Relaxed surfaces of BaSbAs2 (C2/m)

Miller indices refer to the conventional cell with roughly a = 10.3 Å, b = 8.0 Å, c = 6.2 Å, beta = 112.7°. A slab's termination, or an adsorbate's site, needn't be the most stable one. Unless it was free, the lattice is the bulk crystal's, which may come from another functional.

A (001) slab (12 As, 6 Ba and 6 Sb atoms), relaxed in r2SCAN+rVV10:
24
Lattice="6.5208 0 0 -1.6309 6.3135 0 0 0 31.0228" pbc="T T F"
Ba 0.939 4.323 8.168
Sb 3.966 1.978 8.345
As 1.471 1.177 8.695
As 4.118 4.595 8.695
As 0.774 2.171 10.848
As 2.981 5.021 10.848
Sb 4.785 1.345 10.987
Ba -0.374 5.34 11.675
Ba 2.833 2.856 13.636
Sb 5.824 0.54 14.196
As -0.504 3.154 14.448
As 1.71 6.012 14.448
As 2.638 0.721 16.574
As 4.852 3.579 16.574
Sb -1.476 6.194 16.826
Ba 1.515 3.877 17.387
Ba 4.722 1.393 19.347
Sb -0.436 5.388 20.036
As 1.367 1.712 20.175
As 3.574 4.562 20.175
As 0.23 2.138 22.327
As 2.877 5.556 22.327
Sb 0.382 4.755 22.678
Ba 3.409 2.41 22.855

A (111) slab (12 As, 6 Ba and 6 Sb atoms), relaxed in r2SCAN+rVV10:
24
Lattice="6.5208 0 0 2.9874 9.6822 0 0 0 25.6217" pbc="T T F"
As 4.378 7.89 7.979
Sb 6.908 8.59 8.084
As 7.739 4.44 8.25
Ba 4.423 4.524 8.942
Ba 0.991 1.232 9.173
Sb 7.758 6.479 9.831
As 4.174 0.882 9.876
As 3.729 7.403 10.273
As 6.314 3.255 11.656
As 2.984 0.041 11.842
Sb 2.321 4.065 11.939
Ba 9.133 9.422 12.753
Ba 5.808 6.285 12.869
Sb 3.112 1.96 13.683
As 2.449 5.983 13.78
As 5.639 2.769 13.966
As 4.691 8.303 15.348
As 7.78 5.143 15.745
Sb 7.183 9.227 15.791
Ba 4.442 4.792 16.449
Ba 1.01 1.501 16.679
As 4.215 1.585 17.371
Sb 8.034 7.116 17.538
As 4.043 7.817 17.643

A (201) slab (16 As, 8 Ba and 8 Sb atoms), relaxed in r2SCAN+rVV10:
32
Lattice="7.9857 0 0 -3.9929 9.502 0 0 0 29.7379" pbc="T T F"
As 2.061 0.408 9.117
As 5.924 0.408 9.117
Sb 3.993 8.258 9.233
Ba 0 2.752 9.829
Ba 0 7.713 10.702
Sb 3.993 4.022 10.859
As 1.846 0.504 11.54
As 6.14 0.504 11.54
As -1.804 5.012 11.973
As 1.804 5.012 11.973
Sb 3.993 1.744 12.527
Ba 3.993 7.37 12.904
Ba 0 2.257 13.764
Sb 0 8.162 14.22
As 2.18 4.671 14.386
As 5.806 4.671 14.386
As -2.18 9.147 15.352
As 2.18 9.147 15.352
Sb 0 5.655 15.518
Ba 3.993 2.059 15.974
Ba 3.993 6.448 16.834
Sb 0 2.571 17.211
As -1.804 8.806 17.765
As 1.804 8.806 17.765
As 2.147 3.812 18.198
As 5.839 3.812 18.198
Sb 0 0.294 18.879
Ba 0 6.105 19.036
Ba 3.993 1.563 19.908
Sb 3.993 5.559 20.505
As 1.932 3.908 20.621
As 6.054 3.908 20.621
